Relaxed structures from a DFT study of the gas-phase ligand exchange TiF4 + AlH(CH3)2 → TiHF3 + Al(CH3)2F

They can include metastable forms and fragments. Learned potentials proposed many of the starting structures.

The products' complex (1 Al, 2 C, 4 F, 7 H and 1 Ti atoms, singlet), relaxed in ωB97X-D3(BJ):
15
pbc="F F F"
Ti 1.571 -1.426 -1.064
F 0.509 0.201 -1.319
F 1.865 -1.568 -2.781
F 0.532 -1.148 0.634
F 3.14 -1.457 -0.318
Al -0.39 0.38 0.289
C -2.261 -0.034 -0.001
H -2.789 0.797 -0.5
H -2.395 -0.932 -0.627
H -2.785 -0.22 0.952
C 0.398 1.853 1.27
H 1.501 1.83 1.239
H 0.078 2.829 0.867
H 0.103 1.834 2.333
H 0.924 -2.94 -0.976

An intermediate (1 Al, 2 C, 4 F, 7 H and 1 Ti atoms, singlet), relaxed in ωB97X-D3(BJ):
15
pbc="F F F"
Ti 1.427 -1.202 1.35
F 0.576 -2.48 2.174
F -0.172 0.01 1.505
F 2.678 -2.097 0.511
F 2.374 -0.135 2.35
Al -0.412 0.335 -0.25
C -1.925 -0.666 -0.935
H -1.857 -0.802 -2.028
H -2.875 -0.142 -0.734
H -1.999 -1.668 -0.48
C 0.206 2.115 -0.709
H 1.113 2.396 -0.148
H 0.441 2.198 -1.784
H -0.565 2.874 -0.489
H 0.989 -0.736 -0.334

The reactants' complex (1 Al, 2 C, 4 F, 7 H and 1 Ti atoms, singlet), relaxed in ωB97X-D3(BJ):
15
pbc="F F F"
Ti 1.132 -1.411 0.625
F 2.725 -0.921 1.191
F -0.799 -1.571 0.025
F 0.779 -2.622 1.828
F 1.583 -1.946 -0.974
Al -1.272 0.133 0.002
C -1.135 0.877 -1.784
H -0.198 0.577 -2.283
H -1.167 1.98 -1.773
H -1.967 0.539 -2.424
C 0.589 0.707 0.992
H 1.437 1.143 0.441
H -0.162 1.522 1.026
H 0.881 0.619 2.053
H -2.425 0.375 1.053
